Relaxed surfaces of GeAlCu3S5 (P1)

Miller indices refer to the conventional cell with roughly a = 6.5 Å, b = 6.5 Å, c = 5.3 Å, alpha = 65.9°, beta = 65.9°, gamma = 80.4°. A slab's termination, or an adsorbate's site, needn't be the most stable one. Unless it was free, the lattice is the bulk crystal's, which may come from another functional.

A (011) slab (3 Al, 9 Cu, 3 Ge and 15 S atoms), relaxed in r2SCAN with the first 12 atoms held:
30
Lattice="6.4295 0 0 -1.0015 6.3955 0 0 0 27.2028" pbc="T T F"
Cu 3.352 6.022 11.229
S 4.422 3.997 11.522
Al 0.148 4.389 12.231
S 1.221 2.364 12.353
Ge 3.375 2.675 13.068
S 4.407 0.733 13.23
Cu 0.107 1.099 13.905
S 0.149 5.48 14.135
Cu 2.3 5.857 14.764
S 3.342 3.817 15.047
Cu 5.524 4.189 15.681
S 0.164 2.164 15.973
S 2.242 5.821 7.199
S 5.533 4.185 7.791
Al 4.092 5.771 8.383
Ge 1.194 4.48 8.604
S 2.195 2.552 8.708
Cu 4.301 3.028 9.323
S 5.427 1.015 9.754
Cu 1.186 1.318 10.296
S 1.142 5.635 10.613
S 3.442 0.637 16.742
Al 2.298 2.606 16.677
Ge 5.555 0.896 17.612
S 5.551 5.292 17.716
Cu 1.293 5.503 17.783
S 2.407 3.759 18.598
Cu 4.665 3.649 18.879
Cu 0.732 2.696 19.357
S 5.327 1.693 19.691

A (011) slab (3 Al, 9 Cu, 3 Ge and 15 S atoms), relaxed in r2SCAN with the first 12 atoms held:
30
Lattice="6.4295 0 0 -1.0015 6.3955 0 0 0 27.2112" pbc="T T F"
Cu 1.129 1.294 11.238
S 1.17 5.65 11.522
Cu 3.352 6.022 12.155
S 4.422 3.997 12.448
Al 0.148 4.389 13.157
S 1.221 2.364 13.279
Ge 3.375 2.675 13.994
S 4.407 0.733 14.156
Cu 0.107 1.099 14.831
S 0.149 5.48 15.061
Cu 2.3 5.857 15.689
S 3.342 3.817 15.973
S -0.129 1.124 7.047
S 2.248 5.839 8.034
Cu 1.736 1.146 8.097
Al 4.461 6.305 8.653
S 5.483 4.221 8.806
Ge 1.159 4.538 9.483
S 2.267 2.592 9.725
Cu 4.426 2.938 10.353
S 5.408 0.921 10.662
Cu 5.513 4.269 16.729
S 0.145 2.203 16.827
Al 2.257 2.498 17.596
S 3.47 0.575 17.678
S -0.769 5.521 18.644
Ge 5.555 1.238 18.766
Cu 1.493 5.304 18.782
Cu 4.047 4.258 19.207
S 2.16 3.366 19.634

A (010) slab (6 Al, 18 Cu, 6 Ge and 30 S atoms), relaxed in r2SCAN with the first 30 atoms held:
60
Lattice="6.4267 0 0 -2.0919 9.6327 0 0 0 31.8814" pbc="T T F"
Cu 3.358 4.294 11.791
Cu -0.902 9.111 11.791
S -0.931 4.777 12.396
S 1.236 9.593 12.396
Cu 0.166 2.876 12.984
Cu 2.333 7.692 12.984
S 2.323 3.307 13.575
S 4.49 8.123 13.575
Cu 3.371 1.391 14.171
Cu -0.889 6.207 14.171
S 5.544 1.826 14.75
S 1.285 6.642 14.75
Ge 2.306 4.669 15.309
Ge -1.954 9.485 15.309
S 2.28 0.35 15.944
S 4.447 5.166 15.944
Al 5.496 3.215 16.576
Al 1.236 8.031 16.576
S 1.239 3.77 17.12
S 3.406 8.586 17.12
Cu 2.351 1.841 17.705
Cu 4.518 6.657 17.705
S 4.489 2.324 18.31
S 0.229 7.14 18.31
Cu 5.585 0.423 18.898
Cu 1.326 5.239 18.898
S 1.316 0.854 19.489
S 3.483 5.67 19.489
Cu 4.531 3.754 20.085
Cu 0.272 8.57 20.085
S 1.351 1.182 7.495
S 3.322 5.8 7.593
Cu 5.923 0.251 7.885
Cu 4.372 4.203 8.731
Cu -0.12 9.012 8.665
S 0.163 4.33 8.768
S 2.171 8.997 8.871
Ge 1.123 2.386 9.374
Ge 3.263 6.973 9.36
S 3.282 2.781 10.041
S -1.04 7.575 10.064
Al 4.339 0.839 10.679
Al 0.077 5.625 10.651
S 0.085 1.414 11.175
S 2.223 6.209 11.228
S 0.276 4.205 20.682
S 2.45 8.989 20.651
Ge 1.301 2.232 21.215
Ge 3.432 7.018 21.253
S 3.459 2.657 21.826
S -0.82 7.497 21.819
Al 4.411 0.652 22.578
Al 0.261 5.589 22.566
S 0.24 1.19 22.965
S 2.419 6.152 23.053
Cu 3.857 4.366 23.184
Cu -0.289 9.114 23.235
Cu -0.284 3.003 23.951
S -0.794 4.994 24.416
S 1.503 9.539 24.389

A (001) slab (3 Al, 9 Cu, 3 Ge and 15 S atoms), relaxed in r2SCAN with the first 10 atoms held:
30
Lattice="6.4295 0 0 1.1706 6.3745 0 0 0 26.8027" pbc="T T F"
S 5.423 3.443 11.536
Al 1.15 4.219 11.77
S 7.58 6.329 12.371
Cu 2.13 0.663 12.558
S 2.223 2.854 13.272
Ge 4.377 3.576 13.567
S 4.344 5.776 14.185
Cu 5.355 0.11 14.38
S 5.409 2.299 15.039
Cu 1.109 3.033 15.266
S 3.248 1.739 7.139
S 5.403 4.698 7.598
Al 5.085 2.617 7.992
S 6.513 1.035 8.729
Cu 7.238 5.187 8.668
Ge 2.225 1.754 9.081
Cu 4.531 4.668 9.717
S 2.251 3.951 9.774
S 3.223 0.468 10.571
Cu 5.369 1.204 10.741
S 1.139 5.25 16.029
Al 3.282 6.018 16.235
S 2.217 1.76 16.801
Cu 4.417 2.355 17.127
S 4.478 4.634 17.603
Ge 6.586 5.514 18.135
Cu 0.71 2.182 18.371
S 5.258 1.18 18.867
Cu 2.872 4.436 18.975
S 0.891 4.061 19.637

A (121) slab (4 Al, 12 Cu, 4 Ge and 20 S atoms), relaxed in r2SCAN with the first 14 atoms held:
40
Lattice="6.4267 0 0 -3.0988 9.3016 0 0 0 26.2189" pbc="T T F"
Cu 3.418 6.385 11.164
S -0.851 7.094 11.346
Ge -0.869 9.248 11.819
S 4.372 0.733 11.992
Cu 4.443 3.004 12.403
S 0.154 3.761 12.564
Cu 0.196 5.994 13.025
S 2.37 6.697 13.194
Al 2.321 8.931 13.721
S 1.163 0.403 13.788
Cu 1.251 2.667 14.226
S 3.408 3.376 14.408
Ge 3.391 5.53 14.881
S -0.895 6.317 15.054
S 3.447 4.87 7.175
S -0.867 7.931 7.465
Al 3.819 6.838 8.129
S 4.509 1.548 8.173
Cu 2.61 0.513 8.538
Ge 4.435 3.664 8.712
S 0.121 4.455 8.906
Cu 0.072 6.757 9.178
S 2.258 7.495 9.538
Cu 5.433 0.442 9.907
S 1.187 1.128 10.167
Al 1.156 3.41 10.616
S 3.344 4.098 10.732
Cu -0.879 8.563 15.544
S 4.329 0.11 15.583
Cu 4.486 2.366 16.156
S 0.272 2.964 16.247
Al 0.156 5.161 16.799
Cu 2.614 8.209 16.811
S 2.366 5.966 16.87
S -1.934 9.108 17.495
Cu 3.828 4.605 18.036
Ge 1.296 2.027 18.22
S 3.495 2.44 18.193
Cu -1.094 7.414 18.417
S -0.638 5.388 18.836
